Relaxed structures: Fm-3m TiN(100) on P4/mmm TiAlN2(110) [rock salt (100)]

2 cells of TiN(100) on 1 of TiAlN2(110), with [010] along [1-10]; the film is strained by −0.6% and −2.3% in the plane and +0.7% along its normal. The learned potential PET-MAD placed the film on the substrate, for up to three pairs of terminations. DFT then relaxed up to 6 Å on each side of the interface, with the rest of the substrate held and the rest of the film rigid, and the same atoms of each slab alone.

The interface (6 Al, 24 N and 18 Ti atoms), relaxed in r2SCAN+rVV10:
48
Lattice="4.1343 0 0 0 4.2066 0 0 0 38.4" pbc="T T F"
N 2.066 2.101 7.601
Al 2.068 0.001 7.819
Ti 4.133 2.103 7.816
N 4.132 4.206 7.796
Al 0 0 9.808
N 2.066 0 9.826
Ti 2.065 2.101 9.824
N 4.132 2.102 9.78
Ti 4.133 2.102 11.845
Al 2.068 0.001 11.867
N 4.133 0.001 11.856
N 2.066 2.103 11.868
N 2.066 0 13.922
Al 4.134 0 13.931
N 4.133 2.103 13.919
Ti 2.066 2.103 13.954
N 0 0 15.976
Al 2.067 0 16.002
N 2.067 2.103 15.995
Ti 4.134 2.103 16.013
N 2.067 0 17.974
Al 4.134 0 18.07
Ti 2.067 2.103 18.075
N 4.134 2.103 18.097
N 4.134 0 20.053
Ti 2.067 0 20.21
N 2.067 2.103 20.194
Ti 4.134 2.103 20.229
Ti 0 0 22.303
N 2.067 0 22.288
Ti 2.067 2.104 22.324
N 4.134 2.104 22.298
N 0 0 24.44
Ti 2.067 0 24.397
Ti 0 2.104 24.391
N 2.067 2.104 24.441
N 2.067 0 26.533
N 0 2.103 26.533
Ti 4.134 0.001 26.566
Ti 2.067 2.104 26.566
N 2.066 2.101 28.675
Ti 4.131 2.102 28.653
Ti 2.064 4.205 28.653
N 4.133 4.205 28.675
Ti 2.066 2.101 30.67
Ti 4.133 4.204 30.67
N 2.067 0 30.871
N 0 2.104 30.871

The slab of P4/mmm TiAlN2(110) [rock salt (100)] alone (6 Al, 12 N and 6 Ti atoms), relaxed in r2SCAN+rVV10:
24
Lattice="4.1343 0 0 0 4.2066 0 0 0 24" pbc="T T F"
N 2.066 2.101 6.718
Al 2.068 0.001 6.935
Ti 4.133 2.103 6.932
N 4.132 4.206 6.913
Al 0 0 8.925
N 2.066 0 8.943
Ti 2.065 2.101 8.941
N 4.132 2.102 8.896
Al 2.068 0.001 10.984
N 4.133 0.001 10.973
N 2.066 2.103 10.985
Ti 4.133 2.102 10.962
Al 0 0 13.035
N 2.067 0 13.041
N 4.133 2.103 13.033
Ti 2.066 2.103 13.079
Al 2.067 0 15.105
N 4.134 0 15.086
N 2.067 2.103 15.125
Ti 4.134 2.103 15.118
Al 0 0 17.093
N 2.067 0 17.114
Ti 2.067 2.103 17.098
N 4.134 2.103 17.303

The strained slab of Fm-3m TiN(100) alone (12 N and 12 Ti atoms), relaxed in r2SCAN+rVV10:
24
Lattice="4.1343 0 0 0 4.2066 0 0 0 24" pbc="T T F"
N 0.004 0.003 6.633
N 2.071 2.106 6.633
Ti 2.071 0.003 6.807
Ti 0.004 2.107 6.807
N 2.071 0.003 8.79
N 0.004 2.107 8.79
Ti 0.004 0.003 8.854
Ti 2.071 2.107 8.854
Ti 2.071 0.004 10.908
Ti 0.004 2.107 10.908
N 0.004 0.004 10.969
N 2.071 2.107 10.969
N 2.072 0.003 13.048
N 0.005 2.107 13.048
Ti 0.004 0.004 13.081
Ti 2.071 2.107 13.081
N 0.003 0.001 15.189
Ti 2.069 0.001 15.168
Ti 0.002 2.105 15.168
N 2.07 2.105 15.189
Ti 0.004 0.001 17.185
Ti 2.071 2.104 17.185
N 2.071 0.004 17.385
N 0.004 2.107 17.385
